Relaxed surfaces of YK3Si2O7 (P63/mcm)

Miller indices refer to the conventional cell with roughly a = 9.9 Å, c = 14.4 Å. A slab's termination, or an adsorbate's site, needn't be the most stable one. Unless it was free, the lattice is the bulk crystal's, which may come from another functional.

A (11-20) slab with H2O added as an adsorbate (H2K36O85Si24Y12), relaxed in r2SCAN with the first 45 atoms held:
159
Lattice="14.353 0 0 0 17.075 0 0 0 27.0782" pbc="T T F"
K 1.532 0.001 6.51
K 5.641 17.069 6.501
K 1.571 5.718 6.57
K 5.599 5.747 6.574
K 1.573 11.354 6.574
K 5.604 11.355 6.569
O 1.371 2.667 6.711
O 5.806 2.651 6.724
O 1.787 8.537 6.71
O 5.386 8.546 6.71
O 1.364 14.41 6.725
O 5.803 14.405 6.716
O 3.586 3.55 7.987
O 3.585 13.529 7.992
Si 2.037 2.909 8.13
Si 5.136 2.91 8.137
Si 2.035 14.167 8.141
Si 5.134 14.168 8.135
Si 1.974 8.538 8.281
Si 5.199 8.545 8.281
O 3.586 8.54 8.802
O 1.299 4.115 9
O 5.872 4.122 9.002
O 1.348 7.185 9.002
O 5.826 7.19 8.999
O 1.348 9.893 9.001
O 5.823 9.898 9.002
O 1.301 12.961 9.014
O 5.871 12.965 9.011
O 2.129 1.544 9.051
O 5.038 1.554 9.072
O 2.131 15.53 9.064
O 5.041 15.537 9.051
K 0.092 -0.001 9.681
K 7.079 0.008 9.676
K 3.585 5.677 9.782
K 3.587 11.401 9.782
Y 3.586 0.004 9.874
Y 0.117 5.648 9.966
Y 7.054 5.654 9.968
K 10.762 5.787 9.993
K 10.764 11.28 9.986
Y 0.118 11.425 9.973
Y 7.057 11.43 9.969
Y 10.762 0.001 10.202
O 12.804 12.9 10.29
O 12.922 4.103 10.548
O 8.649 4.158 10.473
O 8.601 12.972 10.567
O 12.252 15.574 10.595
O 9.276 1.497 10.669
O 10.767 8.534 10.691
O 8.519 9.907 10.741
O 12.247 1.452 10.81
O 8.506 7.185 10.76
O 13.016 7.161 10.772
O 13.036 9.881 10.794
O 9.276 15.629 10.787
Si 9.215 8.547 11.289
Si 12.311 8.522 11.309
Si 12.331 14.08 11.263
K 1.327 2.742 11.39
K 5.785 2.749 11.382
Si 9.221 2.967 11.383
K 1.485 14.332 11.364
K 5.857 14.341 11.389
Si 12.3 2.952 11.478
K 1.216 8.524 11.489
K 5.927 8.54 11.477
Si 9.251 14.135 11.462
O 2.087 0.028 11.673
O 5.106 17.068 11.666
O 1.245 5.58 11.767
O 5.957 5.634 11.805
O 5.985 11.406 11.814
O 1.217 11.536 11.779
O 10.809 13.692 11.832
O 10.749 3.401 11.869
O 13.276 14.162 12.581
O 8.368 2.828 12.761
O 3.597 5.066 12.819
O 3.611 11.982 12.75
O 13.096 2.844 12.894
O 12.247 8.508 12.939
O 9.254 8.557 12.921
O 8.486 14.259 12.897
K 13.237 17.064 13.06
K 8.365 0.008 13.172
Si 2.039 5.537 13.19
Si 5.136 5.576 13.215
K 8.525 5.816 13.166
K 13.159 5.87 13.225
K 13.132 11.124 13.22
K 8.489 11.274 13.187
Si 2.066 11.514 13.166
Si 5.144 11.506 13.207
Si 2.057 0.005 13.3
Si 5.15 0.009 13.292
O 2.052 9.999 13.728
O 5.857 1.371 13.831
O 2.034 7.032 13.808
O 1.363 15.707 13.823
O 5.881 15.742 13.849
O 3.605 0.008 13.902
O 1.329 1.343 13.87
O 5.093 7.057 13.866
O 5.088 10.046 13.906
O 1.406 4.367 14.112
O 5.764 4.408 14.142
O 5.75 12.714 14.097
O 1.499 12.657 14.153
K 3.591 2.796 14.538
Y 3.525 8.538 14.494
Y 14.25 14.153 14.467
K 3.6 14.296 14.549
Y 7.298 2.891 14.592
Y 14.236 2.825 14.707
Y 10.767 8.56 14.677
Y 7.286 14.209 14.669
K 10.742 14.187 14.749
K 7.185 8.534 14.825
K 10.812 2.798 14.926
K 0.209 8.554 15.22
O 12.935 15.658 15.371
O 9.318 7.014 15.52
O 9.291 10.064 15.526
O 13.036 12.638 15.469
O 13.018 1.247 15.65
O 8.554 4.416 15.566
O 13.08 4.47 15.642
O 12.251 7.064 15.618
O 12.232 10.056 15.577
O 8.431 12.633 15.625
O 8.484 1.355 15.674
O 8.456 15.716 15.847
O 10.726 17.055 15.817
Si 12.369 16.935 16.234
Si 9.142 0.032 16.407
Si 12.278 5.649 16.383
Si 9.204 5.662 16.434
Si 9.216 11.424 16.436
Si 12.306 11.482 16.387
O 2.883 8.562 16.508
O 10.755 12.097 16.526
O 10.777 5.084 16.695
H 3.021 9.077 17.301
O 8.501 5.862 17.844
O 12.974 11.342 17.828
O 12.548 16.629 17.796
K 8.566 3.063 17.945
O 13.019 6.028 17.856
K 8.515 8.548 17.948
O 8.631 11.197 17.898
K 13.085 14.048 17.885
O 9.118 0.191 18.005
K 12.728 8.81 18.007
K 8.828 13.996 17.989
H 13.478 5.286 18.251
K 11.106 0.575 19.391
